Relaxed structures: Cmcm La3TaO7(100) on P63mc GaN(11-20)

1 cell of La3TaO7(100) on 2 of GaN(11-20), with [001] along [1-101]; the film is strained by +2.4% and −4.3% in the plane and +1.0% along its normal. The learned potential PET-MAD placed the film on the substrate, for up to three pairs of terminations. DFT then relaxed up to 6 Å on each side of the interface, with the rest of the substrate held and the rest of the film rigid, and the same atoms of each slab alone.

The interface (48 Ga, 24 La, 48 N, 56 O and 8 Ta atoms), relaxed in r2SCAN+rVV10:
184
Lattice="5.1828 5.512 0 -5.1828 5.512 0 0 0 53.76" pbc="T T F"
N 0.658 4.575 6.56
N -1.933 6.446 6.559
N 3.25 6.446 6.559
N 0.658 10.087 6.56
Ga -0.126 0.725 6.787
Ga -2.718 4.783 6.785
Ga 2.465 4.783 6.785
Ga -0.126 6.237 6.787
N 0.642 1.835 8.146
N -1.95 3.675 8.146
Ga -0.001 3.653 8.107
N 3.233 3.675 8.146
N 0.642 7.347 8.146
Ga -2.591 7.369 8.108
Ga 2.592 7.369 8.108
Ga -0.002 9.165 8.107
N 0.632 4.583 9.735
N -1.96 6.439 9.736
N 3.223 6.439 9.736
N 0.632 10.095 9.735
Ga -0.005 0.911 9.763
Ga -2.597 4.6 9.763
Ga 2.586 4.6 9.763
Ga -0.005 6.424 9.763
N 0.639 1.837 11.33
N -1.953 3.675 11.33
Ga 0 3.675 11.33
N 3.23 3.675 11.33
Ga -2.592 7.349 11.33
N 0.639 7.349 11.33
Ga 2.591 7.349 11.33
Ga 0 9.187 11.33
Ga 0 0.919 12.921
Ga -2.592 4.593 12.921
N 0.639 4.593 12.921
Ga 2.591 4.593 12.921
N -1.953 6.431 12.921
Ga 0 6.431 12.921
N 3.23 6.431 12.921
N 0.639 10.105 12.921
N 0.639 1.837 14.513
N -1.953 3.675 14.513
Ga 0 3.675 14.513
N 3.23 3.675 14.513
Ga -2.592 7.349 14.513
N 0.639 7.349 14.513
Ga 2.591 7.349 14.513
Ga 0 9.187 14.513
Ga 0 0.919 16.104
Ga -2.592 4.593 16.104
N 0.639 4.593 16.104
Ga 2.591 4.593 16.104
N -1.953 6.431 16.104
Ga 0 6.431 16.104
N 3.23 6.431 16.104
N 0.639 10.105 16.104
N 0.639 1.837 17.695
N -1.953 3.675 17.695
Ga 0 3.675 17.695
N 3.23 3.675 17.695
Ga -2.592 7.349 17.695
N 0.639 7.349 17.695
Ga 2.591 7.349 17.695
Ga 0 9.187 17.695
Ga -0.011 0.926 19.283
Ga -2.578 4.584 19.289
N 0.632 4.582 19.303
Ga 2.581 4.602 19.279
N -1.942 6.421 19.265
Ga 0.011 6.42 19.283
N 3.221 6.438 19.301
N 0.651 10.118 19.258
Ga -2.583 7.345 20.824
Ga -0.009 9.189 20.796
N 0.645 1.823 20.872
N -1.95 3.676 20.866
Ga -0.002 3.659 20.918
N 3.224 3.682 20.851
N 0.634 7.341 20.876
Ga 2.594 7.358 20.923
N 0.658 10.132 22.413
Ga -0.052 0.937 22.469
Ga -2.561 4.549 22.518
Ga 2.575 4.653 22.471
Ga 0.03 6.338 22.46
N -1.946 6.408 22.451
N 3.204 6.456 22.548
N 0.635 4.525 22.553
Ga -0.086 8.846 23.555
Ga -2.824 7.609 23.66
N 3.322 3.651 23.928
N 0.61 1.793 24.079
N -1.977 3.687 24.061
N 0.632 7.243 24.061
Ga 2.544 7.432 24.25
Ga -0.102 3.608 24.25
La 5.014 5.456 25.844
O 0.203 4.463 25.949
La -1.006 6.364 25.884
O 3.181 6.749 25.898
O -2.876 5.037 26.656
O -1.62 9.165 26.765
O 0.591 1.605 27.333
O 0.587 7.426 27.275
La -1.392 3.053 27.792
La 1.887 5.182 27.84
Ta -3.445 5.919 28.34
O -1.706 6.782 28.272
Ta -0.652 8.488 28.328
O 0.114 10.283 28.334
O 0.215 4.364 29.266
O 3.086 6.888 29.305
O -2.651 4.374 29.405
O 3.055 3.833 29.472
O -3.831 6.702 30.045
O 0.06 7.952 30.032
La 4.537 5.445 30.723
La -1.128 5.926 30.711
La 1.46 3.24 31.212
La 2.024 8.183 31.21
O -2.297 7.235 32.297
O 0.595 9.693 32.297
O -0.116 1.744 32.366
O -1.589 4.168 32.367
O 2.905 4.913 32.366
O 0.576 6.51 32.368
Ta -0.85 2.956 33.77
O 0.847 3.938 33.77
La -3.442 5.708 33.77
Ta 1.742 5.712 33.771
O 2.636 7.481 33.771
La -0.85 8.463 33.771
O -0.117 1.745 35.176
O -1.587 4.169 35.173
O 2.904 4.91 35.174
O 0.578 6.51 35.175
O -2.298 7.237 35.243
O 0.594 9.694 35.242
La 1.459 3.24 36.329
La 2.025 8.184 36.331
La 4.616 5.427 36.852
La -1.132 5.996 36.855
O 0.295 4.479 37.94
O 3.187 6.937 37.94
O 1.002 1.412 38.01
O 3.167 3.754 38.011
O -2.707 4.5 38.009
O 0.314 7.669 38.009
La -0.851 2.952 39.413
Ta -3.441 5.712 39.412
La 1.742 5.707 39.413
O -1.744 6.694 39.412
Ta -0.849 8.468 39.413
O 0.044 10.237 39.413
O 1.004 1.413 40.816
O 3.169 3.754 40.818
O -2.708 4.501 40.819
O 0.312 7.666 40.817
O 0.294 4.481 40.886
O 3.186 6.938 40.884
La 4.617 5.428 41.974
La -1.132 5.996 41.971
La 1.514 3.175 42.466
La 1.971 8.247 42.469
O -0.157 1.737 43.56
O -1.552 4.179 43.556
O 2.9 4.913 43.552
O 0.572 6.525 43.573
O -2.305 7.186 43.693
O 0.602 9.742 43.694
Ta -0.849 2.963 44.903
O 0.849 3.942 44.929
Ta 1.747 5.715 44.918
O 2.631 7.491 44.937
La -0.845 8.459 45.204
La -3.445 5.708 45.336
O 2.849 4.889 46.345
O -0.075 1.866 46.383
O -1.64 4.073 46.366
O 0.664 6.51 46.378
O -2.452 7.473 46.677
O 0.749 9.452 46.681
La 1.343 3.434 47.272
La 2.159 8 47.277

The strained slab of Cmcm La3TaO7(100) alone (24 La, 56 O and 8 Ta atoms), relaxed in r2SCAN+rVV10:
88
Lattice="5.1828 5.512 0 -5.1828 5.512 0 0 0 34.56" pbc="T T F"
La 4.883 5.393 6.575
La -1.109 6.385 6.585
O 0.03 4.698 7.138
O 3.273 6.644 7.077
O -2.908 5.017 7.194
O -1.614 9.095 7.247
O 0.52 7.509 7.819
O 0.711 1.601 7.857
La -1.245 3.05 8.484
La 1.811 5.387 8.602
O -1.721 6.76 8.894
O 0.052 10.305 8.934
Ta -3.454 5.882 8.965
Ta -0.714 8.502 8.969
O -2.678 4.38 10.025
O 3.055 3.82 10.096
O 3.11 6.921 10.143
O 0.222 4.39 10.158
O -3.886 6.731 10.614
O 0.11 7.88 10.571
La 4.527 5.466 11.403
La -1.148 5.923 11.388
La 1.446 3.245 11.896
La 2.01 8.188 11.894
O -2.311 7.24 12.982
O 0.581 9.698 12.982
O -0.13 1.749 13.051
O -1.603 4.173 13.052
O 2.891 4.918 13.05
O 0.562 6.515 13.053
Ta -0.864 2.961 14.454
O 0.833 3.943 14.454
La -3.456 5.713 14.455
Ta 1.728 5.716 14.455
O 2.622 7.486 14.455
La -0.864 8.468 14.455
O -0.131 1.75 15.861
O -1.601 4.174 15.858
O 2.89 4.915 15.858
O 0.564 6.515 15.86
O -2.312 7.242 15.928
O 0.58 9.699 15.926
La 1.445 3.245 17.013
La 2.011 8.189 17.016
La 4.602 5.432 17.537
La -1.146 6.001 17.539
O 0.281 4.484 18.625
O 3.173 6.942 18.624
O 0.988 1.417 18.694
O 3.153 3.759 18.695
O -2.721 4.505 18.693
O 0.299 7.674 18.693
La -0.865 2.957 20.097
Ta -3.455 5.717 20.097
La 1.728 5.712 20.098
O -1.758 6.699 20.097
Ta -0.863 8.473 20.098
O 0.03 10.242 20.098
O 0.99 1.418 21.5
O 3.155 3.759 21.502
O -2.722 4.506 21.503
O 0.298 7.671 21.501
O 0.28 4.486 21.57
O 3.172 6.943 21.569
La 4.602 5.433 22.658
La -1.146 6.001 22.656
La 1.5 3.18 23.151
La 1.957 8.252 23.153
O -0.171 1.742 24.245
O -1.566 4.184 24.24
O 2.886 4.918 24.237
O 0.558 6.53 24.257
O -2.319 7.191 24.378
O 0.587 9.747 24.378
Ta -0.863 2.968 25.587
O 0.835 3.947 25.614
Ta 1.733 5.72 25.603
O 2.617 7.496 25.621
La -0.86 8.464 25.888
La -3.459 5.713 26.02
O 2.835 4.894 27.03
O -0.09 1.871 27.067
O -1.655 4.078 27.05
O 0.649 6.515 27.062
O -2.466 7.478 27.361
O 0.735 9.457 27.366
La 1.329 3.439 27.956
La 2.144 8.005 27.962
